Relaxed surfaces of Tb2Te3 (Fddd)

Miller indices refer to the conventional cell with roughly a = 8.8 Å, b = 12.4 Å, c = 26.2 Å. A slab's termination, or an adsorbate's site, needn't be the most stable one. Unless it was free, the lattice is the bulk crystal's, which may come from another functional.

A (001) slab with O added as an adsorbate (1 O, 8 Tb and 12 Te atoms), relaxed in r2SCAN+rVV10 with the first 13 atoms held:
21
Lattice="7.5178 0 0 -2.4923 7.0927 0 0 0 26.2236" pbc="T T F"
Te 0.512 3.623 6.355
Te 3.268 7.016 6.355
Tb -1.869 5.32 6.785
Tb -0.623 1.773 8.501
Tb 1.89 5.32 8.495
Te 1.916 0.065 8.69
Te 4.356 3.481 8.69
Te 5.632 0.009 10.729
Te 0.64 3.537 10.729
Tb -1.869 5.32 10.887
Tb 1.89 5.32 12.837
Te 1.873 0.009 12.995
Te 4.399 3.537 12.995
Te 0.578 3.435 14.902
Te 5.611 0.019 15.087
Tb 3.129 1.849 15.063
Tb -1.834 5.308 15.31
O -0.604 5.911 16.851
Tb 1.42 5.512 16.982
Te 4.011 3.713 17.645
Te 2.702 1.236 17.94

A (001) slab with O added as an adsorbate (1 O, 8 Tb and 12 Te atoms), relaxed in r2SCAN+rVV10 with the first 13 atoms held:
21
Lattice="7.5178 0 0 -2.4923 7.0927 0 0 0 26.2236" pbc="T T F"
Te 0.512 3.623 6.355
Te 3.268 7.016 6.355
Tb -1.869 5.32 6.785
Tb -0.623 1.773 8.501
Tb 1.89 5.32 8.495
Te 1.916 0.065 8.69
Te 4.356 3.481 8.69
Te 5.632 0.009 10.729
Te 0.64 3.537 10.729
Tb -1.869 5.32 10.887
Tb 1.89 5.32 12.837
Te 1.873 0.009 12.995
Te 4.399 3.537 12.995
Te 5.745 0.556 14.424
Te 0.734 3.638 15.131
Tb 3.079 1.79 15.279
Tb -1.864 5.371 15.353
O 3.804 6.375 15.982
Tb 2.279 5.375 17.017
Te 4.474 3.388 17.436
Te -0.253 6.954 17.423

A (001) slab with O added as an adsorbate (1 O, 8 Tb and 12 Te atoms), relaxed in r2SCAN+rVV10 with the first 13 atoms held:
21
Lattice="7.5178 0 0 -2.4923 7.0927 0 0 0 26.2236" pbc="T T F"
Te 0.512 3.623 6.355
Te 3.268 7.016 6.355
Tb -1.869 5.32 6.785
Tb -0.623 1.773 8.501
Tb 1.89 5.32 8.495
Te 1.916 0.065 8.69
Te 4.356 3.481 8.69
Te 5.632 0.009 10.729
Te 0.64 3.537 10.729
Tb -1.869 5.32 10.887
Tb 1.89 5.32 12.837
Te 1.873 0.009 12.995
Te 4.399 3.537 12.995
Te 5.694 0.052 15.065
Te 0.619 3.468 15.071
Tb 3.215 1.799 15.199
Tb 5.661 5.243 15.209
Tb 1.926 5.302 17.064
Te 1.731 0.129 17.384
Te 4.372 3.557 17.373
O 0.646 6.23 18.373

A (001) slab with O added as an adsorbate (1 O, 8 Tb and 12 Te atoms), relaxed in r2SCAN+rVV10 with the first 13 atoms held:
21
Lattice="7.5178 0 0 -2.4923 7.0927 0 0 0 26.2236" pbc="T T F"
Te 0.512 3.623 6.355
Te 3.268 7.016 6.355
Tb -1.869 5.32 6.785
Tb -0.623 1.773 8.501
Tb 1.89 5.32 8.495
Te 1.916 0.065 8.69
Te 4.356 3.481 8.69
Te 5.632 0.009 10.729
Te 0.64 3.537 10.729
Tb -1.869 5.32 10.887
Tb 1.89 5.32 12.837
Te 1.873 0.009 12.995
Te 4.399 3.537 12.995
Te 5.723 0.13 15.011
Tb 3.21 1.994 15.235
Te 0.625 3.562 15.197
Tb 5.537 5.135 15.323
O 3.871 3.8 16.213
Tb 2.45 5.19 16.981
Te 2.609 0.167 17.768
Te 5.576 5.495 18.327

A (001) slab with S added as an adsorbate (1 S, 8 Tb and 12 Te atoms), relaxed in r2SCAN+rVV10 with the first 13 atoms held:
21
Lattice="7.5178 0 0 -2.4923 7.0927 0 0 0 26.2236" pbc="T T F"
Te 0.512 3.623 6.355
Te 3.268 7.016 6.355
Tb -1.869 5.32 6.785
Tb -0.623 1.773 8.501
Tb 1.89 5.32 8.495
Te 1.916 0.065 8.69
Te 4.356 3.481 8.69
Te 5.632 0.009 10.729
Te 0.64 3.537 10.729
Tb -1.869 5.32 10.887
Tb 1.89 5.32 12.837
Te 1.873 0.009 12.995
Te 4.399 3.537 12.995
Te 5.699 0.061 15.041
Te 0.608 3.464 15.038
Tb 3.192 1.787 15.193
Tb 5.65 5.254 15.223
S -0.438 6.989 16.792
Tb 1.874 5.331 16.998
Te 4.276 3.603 17.366
Te 0.137 6.452 19.11

A (001) slab with S added as an adsorbate (1 S, 8 Tb and 12 Te atoms), relaxed in r2SCAN+rVV10 with the first 13 atoms held:
21
Lattice="7.5178 0 0 -2.4923 7.0927 0 0 0 26.2236" pbc="T T F"
Te 0.512 3.623 6.355
Te 3.268 7.016 6.355
Tb -1.869 5.32 6.785
Tb -0.623 1.773 8.501
Tb 1.89 5.32 8.495
Te 1.916 0.065 8.69
Te 4.356 3.481 8.69
Te 5.632 0.009 10.729
Te 0.64 3.537 10.729
Tb -1.869 5.32 10.887
Tb 1.89 5.32 12.837
Te 1.873 0.009 12.995
Te 4.399 3.537 12.995
Te 5.717 0.095 14.87
Tb 3.121 1.745 15.046
Te 0.62 3.542 15.083
Tb -1.83 5.376 15.332
Tb 2.112 5.371 16.965
Te 2.274 0.087 17.401
Te 3.847 2.939 17.775
S 4.639 5.311 17.809

A (001) slab with S added as an adsorbate (1 S, 8 Tb and 12 Te atoms), relaxed in r2SCAN+rVV10 with the first 13 atoms held:
21
Lattice="7.5178 0 0 -2.4923 7.0927 0 0 0 26.2236" pbc="T T F"
Te 0.512 3.623 6.355
Te 3.268 7.016 6.355
Tb -1.869 5.32 6.785
Tb -0.623 1.773 8.501
Tb 1.89 5.32 8.495
Te 1.916 0.065 8.69
Te 4.356 3.481 8.69
Te 5.632 0.009 10.729
Te 0.64 3.537 10.729
Tb -1.869 5.32 10.887
Tb 1.89 5.32 12.837
Te 1.873 0.009 12.995
Te 4.399 3.537 12.995
Te 5.69 0.04 15.057
Te 0.628 3.474 15.06
Tb 3.228 1.798 15.188
Tb 5.663 5.227 15.2
Tb 1.94 5.289 17.064
Te 1.726 0.126 17.324
Te 4.352 3.567 17.363
S 0.606 6.233 19.045

A (001) slab (8 Tb and 12 Te atoms), relaxed in r2SCAN+rVV10 with the first 13 atoms held:
20
Lattice="7.5178 0 0 -2.4923 7.0927 0 0 0 26.2236" pbc="T T F"
Te 0.512 3.623 6.355
Te 3.268 7.016 6.355
Tb -1.869 5.32 6.785
Tb -0.623 1.773 8.501
Tb 1.89 5.32 8.495
Te 1.916 0.065 8.69
Te 4.356 3.481 8.69
Te 5.632 0.009 10.729
Te 0.64 3.537 10.729
Tb -1.869 5.32 10.887
Tb 1.89 5.32 12.837
Te 1.873 0.009 12.995
Te 4.399 3.537 12.995
Te 5.674 0.064 15.036
Te 0.597 3.48 15.034
Tb 3.135 1.773 15.223
Tb 5.648 5.319 15.228
Tb 1.889 5.316 16.938
Te 4.272 3.622 17.368
Te -0.49 7.015 17.369
